Relaxed structures: Fm-3m LiCl(100) on Fm-3m Mg2Ge(110)

9 cells of LiCl(100) on 4 of Mg2Ge(110), with [01-2] along [1-1-1]; the film is strained by +1.9% and −3.9% in the plane and +0.8% along its normal. The learned potential PET-MAD placed the film on the substrate, for up to three pairs of terminations. DFT then relaxed up to 6 Å on each side of the interface, with the rest of the substrate held and the rest of the film rigid, and the same atoms of each slab alone.

The interface (72 Cl, 40 Ge, 72 Li and 80 Mg atoms), relaxed in r2SCAN+rVV10:
264
Lattice="8.9696 6.3425 0 -8.9696 6.3425 0 0 0 56" pbc="T T F"
Ge -2.241 3.172 7.168
Ge 2.244 3.172 7.168
Ge -2.241 9.514 7.168
Ge 2.244 9.514 7.168
Mg 0.001 1.714 7.261
Mg -4.484 4.628 7.263
Mg 0.001 4.628 7.263
Mg 4.486 4.628 7.263
Mg -4.484 8.056 7.261
Mg 0.001 8.056 7.261
Mg 4.486 8.056 7.261
Mg 0.001 10.97 7.263
Ge 0 0 9.383
Mg -2.242 1.612 9.415
Mg 2.243 1.612 9.415
Mg -2.241 4.731 9.414
Mg 2.244 4.731 9.414
Ge -4.485 6.343 9.383
Ge 0 6.343 9.383
Ge 4.485 6.343 9.383
Mg -2.242 7.954 9.415
Mg 2.243 7.954 9.415
Mg -2.241 11.074 9.414
Mg 2.244 11.074 9.414
Mg 0 1.586 11.681
Ge -2.242 3.171 11.681
Ge 2.242 3.171 11.681
Mg -4.485 4.757 11.681
Mg 0 4.757 11.681
Mg 4.485 4.757 11.681
Mg -4.485 7.928 11.681
Mg 0 7.928 11.681
Mg 4.485 7.928 11.681
Ge -2.242 9.514 11.681
Ge 2.242 9.514 11.681
Mg 0 11.099 11.681
Ge 0 0 13.924
Mg -2.242 1.586 13.924
Mg 2.242 1.586 13.924
Mg -6.727 4.757 13.924
Mg -2.242 4.757 13.924
Mg 2.242 4.757 13.924
Mg 6.727 4.757 13.924
Ge -4.485 6.343 13.924
Ge 0 6.343 13.924
Ge 4.485 6.343 13.924
Mg -2.242 7.928 13.924
Mg 2.242 7.928 13.924
Mg 0 1.586 16.166
Ge -2.242 3.171 16.166
Ge 2.242 3.171 16.166
Mg -4.485 4.757 16.166
Mg 0 4.757 16.166
Mg 4.485 4.757 16.166
Mg -4.485 7.928 16.166
Mg 0 7.928 16.166
Mg 4.485 7.928 16.166
Ge -2.242 9.514 16.166
Ge 2.242 9.514 16.166
Mg 0 11.099 16.166
Ge 0 0 18.408
Mg -2.242 1.586 18.408
Mg 2.242 1.586 18.408
Mg -6.727 4.757 18.408
Mg -2.242 4.757 18.408
Mg 2.242 4.757 18.408
Mg 6.727 4.757 18.408
Ge -4.485 6.343 18.408
Ge 0 6.343 18.408
Ge 4.485 6.343 18.408
Mg -2.242 7.928 18.408
Mg 2.242 7.928 18.408
Mg 0 1.586 20.651
Ge -2.242 3.171 20.651
Ge 2.242 3.171 20.651
Mg -4.485 4.757 20.651
Mg 0 4.757 20.651
Mg 4.485 4.757 20.651
Mg -4.485 7.928 20.651
Mg 0 7.928 20.651
Mg 4.485 7.928 20.651
Ge -2.242 9.514 20.651
Ge 2.242 9.514 20.651
Mg 0 11.099 20.651
Ge -0.001 0 22.876
Mg -2.24 4.768 22.893
Mg 2.245 4.768 22.9
Ge -4.487 6.336 22.864
Ge -0.001 6.334 22.879
Ge 4.481 6.338 22.879
Mg -6.721 7.912 22.89
Mg -2.227 7.926 22.898
Mg 2.229 7.925 22.903
Mg 6.714 7.909 22.892
Mg -2.24 11.092 22.904
Mg 2.228 11.091 22.901
Mg 0.004 1.578 25.113
Mg -4.526 4.755 25.117
Mg -4.448 7.918 25.106
Mg 4.436 7.913 25.147
Ge -2.257 3.17 25.159
Ge 2.26 3.19 25.187
Mg 0.001 4.764 25.163
Mg 4.519 4.784 25.161
Mg -0.003 7.873 25.171
Ge -2.224 9.511 25.174
Ge 2.213 9.494 25.184
Mg -0.005 11.107 25.155
Mg -6.723 7.753 27.174
Mg 6.73 7.757 27.176
Mg -2.293 4.86 27.282
Mg 2.259 4.903 27.349
Ge -4.505 6.323 27.297
Mg -2.248 7.842 27.337
Mg -6.743 4.799 27.385
Mg 6.705 4.779 27.416
Ge -0.021 6.281 27.437
Ge 8.963 6.34 27.372
Ge 4.488 6.377 27.387
Mg 2.203 7.893 27.422
Cl -2.788 9.382 29.236
Cl 1.959 9.6 29.361
Li -3.96 6.565 29.81
Li 0.343 0.328 29.971
Li -0.353 5.155 30.043
Li 4.769 5.816 29.977
Cl -2.801 4.532 30.49
Cl 2.556 4.926 30.589
Cl 0.043 2.561 30.771
Li -5.105 3.896 30.796
Cl 7.238 5.817 30.929
Cl -6.057 6.66 30.851
Li -1.151 9.659 30.912
Li 1.949 7.299 30.961
Cl -0.421 7.369 30.996
Li -2.243 1.941 31.127
Li 2.342 2.635 31.132
Cl 4.338 7.909 31.056
Cl -5.258 4.126 33.352
Li 7.235 5.849 33.427
Li -5.761 6.556 33.358
Cl -3.259 6.967 33.425
Li -0.735 7.209 33.377
Cl -1.198 9.725 33.411
Cl -2.24 2.037 33.523
Li 0.209 2.359 33.506
Cl 2.749 2.7 33.473
Li -2.691 4.567 33.484
Cl -0.214 4.81 33.513
Li 2.283 5.155 33.543
Cl 4.775 5.434 33.545
Cl -8.237 6.213 33.538
Cl 1.825 7.628 33.504
Li 4.28 7.889 33.503
Li -3.707 9.376 33.684
Li 1.273 10.159 33.692
Li -2.228 1.98 36.062
Cl 0.264 2.333 36.062
Li 2.756 2.685 36.062
Li -5.217 4.095 36.062
Cl -2.726 4.447 36.062
Li -0.234 4.799 36.062
Cl 2.257 5.152 36.062
Li 4.749 5.504 36.062
Cl 7.24 5.856 36.062
Li -8.207 6.209 36.062
Cl -5.716 6.561 36.062
Li -3.224 6.914 36.062
Cl -0.733 7.266 36.062
Li 1.759 7.618 36.062
Cl 4.251 7.971 36.062
Cl -3.723 9.38 36.062
Li -1.231 9.732 36.062
Cl 1.261 10.085 36.062
Cl -2.228 1.98 38.624
Li 0.264 2.333 38.624
Cl 2.756 2.685 38.624
Cl -5.217 4.095 38.624
Li -2.726 4.447 38.624
Cl -0.234 4.799 38.624
Li 2.257 5.152 38.624
Cl 4.749 5.504 38.624
Li 7.24 5.856 38.624
Cl -8.207 6.209 38.624
Li -5.716 6.561 38.624
Cl -3.224 6.914 38.624
Li -0.733 7.266 38.624
Cl 1.759 7.618 38.624
Li 4.251 7.971 38.624
Li -3.723 9.38 38.624
Cl -1.231 9.732 38.624
Li 1.261 10.085 38.624
Li -2.228 1.98 41.185
Cl 0.264 2.333 41.185
Li 2.756 2.685 41.185
Li -5.217 4.095 41.185
Cl -2.726 4.447 41.185
Li -0.234 4.799 41.185
Cl 2.257 5.152 41.185
Li 4.749 5.504 41.185
Cl 7.24 5.856 41.185
Li -8.207 6.209 41.185
Cl -5.716 6.561 41.185
Li -3.224 6.914 41.185
Cl -0.733 7.266 41.185
Li 1.759 7.618 41.185
Cl 4.251 7.971 41.185
Cl -3.723 9.38 41.185
Li -1.231 9.732 41.185
Cl 1.261 10.085 41.185
Cl -2.228 1.98 43.747
Li 0.264 2.333 43.747
Cl 2.756 2.685 43.747
Cl -5.217 4.095 43.747
Li -2.726 4.447 43.747
Cl -0.234 4.799 43.747
Li 2.257 5.152 43.747
Cl 4.749 5.504 43.747
Li 7.24 5.856 43.747
Cl -8.207 6.209 43.747
Li -5.716 6.561 43.747
Cl -3.224 6.914 43.747
Li -0.733 7.266 43.747
Cl 1.759 7.618 43.747
Li 4.251 7.971 43.747
Li -3.723 9.38 43.747
Cl -1.231 9.732 43.747
Li 1.261 10.085 43.747
Li -2.219 1.986 46.348
Cl 0.264 2.332 46.281
Li 2.764 2.691 46.348
Li -5.209 4.101 46.348
Cl -2.725 4.447 46.281
Li -0.226 4.805 46.348
Cl 2.258 5.151 46.281
Li 4.757 5.51 46.348
Cl 7.241 5.856 46.281
Li -8.199 6.215 46.348
Cl -5.715 6.561 46.281
Li -3.216 6.919 46.348
Cl -0.732 7.266 46.281
Li 1.767 7.624 46.348
Cl 4.251 7.97 46.281
Cl -3.722 9.38 46.281
Li -1.222 9.738 46.348
Cl 1.261 10.084 46.281
Li 0.266 2.336 48.721
Li -2.724 4.451 48.721
Li 2.259 5.155 48.721
Li 7.242 5.86 48.721
Li -5.714 6.565 48.721
Li -0.731 7.269 48.721
Li 4.252 7.974 48.721
Li -3.721 9.384 48.721
Li 1.262 10.088 48.721
Cl -2.225 1.981 48.898
Cl 2.758 2.685 48.898
Cl -5.215 4.095 48.898
Cl -0.232 4.8 48.898
Cl 4.751 5.504 48.898
Cl -8.205 6.209 48.898
Cl -3.222 6.914 48.898
Cl 1.761 7.618 48.898
Cl -1.229 9.732 48.898

The strained slab of Fm-3m LiCl(100) alone (72 Cl and 72 Li atoms), relaxed in r2SCAN+rVV10:
144
Lattice="8.9696 6.3425 0 -8.9696 6.3425 0 0 0 32" pbc="T T F"
Cl 0.25 2.325 7.008
Cl -2.741 4.436 7.001
Cl 2.25 5.139 7.003
Cl 7.222 5.848 7.007
Cl -5.732 6.55 7.008
Cl -0.741 7.252 7.008
Cl 4.232 7.967 7.012
Cl -3.733 9.363 7.005
Cl 1.243 10.076 7.013
Li -2.247 1.975 7.195
Li 2.736 2.672 7.193
Li -5.235 4.084 7.197
Li -0.248 4.789 7.191
Li 4.735 5.483 7.191
Li -8.221 6.197 7.196
Li -3.232 6.901 7.186
Li 1.746 7.612 7.194
Li -1.245 9.723 7.196
Li 0.249 2.325 9.548
Li -2.741 4.44 9.546
Li 2.245 5.144 9.546
Li 7.224 5.851 9.543
Li -5.731 6.553 9.544
Li -0.745 7.257 9.546
Li 4.235 7.963 9.542
Cl -2.242 1.972 9.626
Cl 2.743 2.676 9.626
Cl -5.234 4.085 9.629
Cl -0.246 4.79 9.627
Cl 4.736 5.494 9.623
Cl -8.224 6.2 9.625
Cl -3.237 6.904 9.626
Cl 1.745 7.609 9.627
Li -3.738 9.37 9.55
Cl -1.246 9.723 9.626
Li 1.245 10.076 9.555
Li -2.243 1.971 12.163
Cl 0.249 2.324 12.163
Li 2.74 2.676 12.163
Li -5.232 4.085 12.163
Cl -2.741 4.438 12.163
Li -0.249 4.79 12.163
Cl 2.242 5.142 12.163
Li 4.734 5.495 12.163
Cl 7.225 5.847 12.163
Li -8.222 6.199 12.163
Cl -5.731 6.552 12.163
Li -3.239 6.904 12.163
Cl -0.748 7.257 12.163
Li 1.744 7.609 12.163
Cl 4.235 7.961 12.163
Cl -3.738 9.371 12.163
Li -1.246 9.723 12.163
Cl 1.246 10.075 12.163
Cl -2.243 1.971 14.725
Li 0.249 2.324 14.725
Cl 2.74 2.676 14.725
Cl -5.232 4.085 14.725
Li -2.741 4.438 14.725
Cl -0.249 4.79 14.725
Li 2.242 5.142 14.725
Cl 4.734 5.495 14.725
Li 7.225 5.847 14.725
Cl -8.222 6.199 14.725
Li -5.731 6.552 14.725
Cl -3.239 6.904 14.725
Li -0.748 7.257 14.725
Cl 1.744 7.609 14.725
Li 4.235 7.961 14.725
Li -3.738 9.371 14.725
Cl -1.246 9.723 14.725
Li 1.246 10.075 14.725
Li -2.243 1.971 17.286
Cl 0.249 2.324 17.286
Li 2.74 2.676 17.286
Li -5.232 4.085 17.286
Cl -2.741 4.438 17.286
Li -0.249 4.79 17.286
Cl 2.242 5.142 17.286
Li 4.734 5.495 17.286
Cl 7.225 5.847 17.286
Li -8.222 6.199 17.286
Cl -5.731 6.552 17.286
Li -3.239 6.904 17.286
Cl -0.748 7.257 17.286
Li 1.744 7.609 17.286
Cl 4.235 7.961 17.286
Cl -3.738 9.371 17.286
Li -1.246 9.723 17.286
Cl 1.246 10.075 17.286
Cl -2.243 1.971 19.848
Li 0.249 2.324 19.848
Cl 2.74 2.676 19.848
Cl -5.232 4.085 19.848
Li -2.741 4.438 19.848
Cl -0.249 4.79 19.848
Li 2.242 5.142 19.848
Cl 4.734 5.495 19.848
Li 7.225 5.847 19.848
Cl -8.222 6.199 19.848
Li -5.731 6.552 19.848
Cl -3.239 6.904 19.848
Li -0.748 7.257 19.848
Cl 1.744 7.609 19.848
Li 4.235 7.961 19.848
Li -3.738 9.371 19.848
Cl -1.246 9.723 19.848
Li 1.246 10.075 19.848
Li -2.234 1.977 22.449
Cl 0.249 2.323 22.381
Li 2.749 2.682 22.449
Li -5.224 4.091 22.449
Cl -2.741 4.437 22.381
Li -0.241 4.796 22.449
Cl 2.243 5.142 22.381
Li 4.742 5.5 22.449
Cl 7.226 5.847 22.381
Li -8.214 6.205 22.449
Cl -5.73 6.551 22.381
Li -3.231 6.91 22.449
Cl -0.747 7.256 22.381
Li 1.752 7.615 22.449
Cl 4.236 7.961 22.381
Cl -3.737 9.37 22.381
Li -1.237 9.729 22.449
Cl 1.246 10.075 22.381
Li 0.251 2.327 24.822
Li -2.739 4.441 24.822
Li 2.244 5.146 24.822
Li 7.227 5.851 24.822
Li -5.729 6.555 24.822
Li -0.746 7.26 24.822
Li 4.237 7.965 24.822
Li -3.736 9.374 24.822
Li 1.247 10.079 24.822
Cl -2.24 1.971 24.999
Cl 2.743 2.676 24.999
Cl -5.23 4.085 24.999
Cl -0.247 4.79 24.999
Cl 4.736 5.495 24.999
Cl -8.22 6.199 24.999
Cl -3.237 6.904 24.999
Cl 1.746 7.609 24.999
Cl -1.244 9.723 24.999
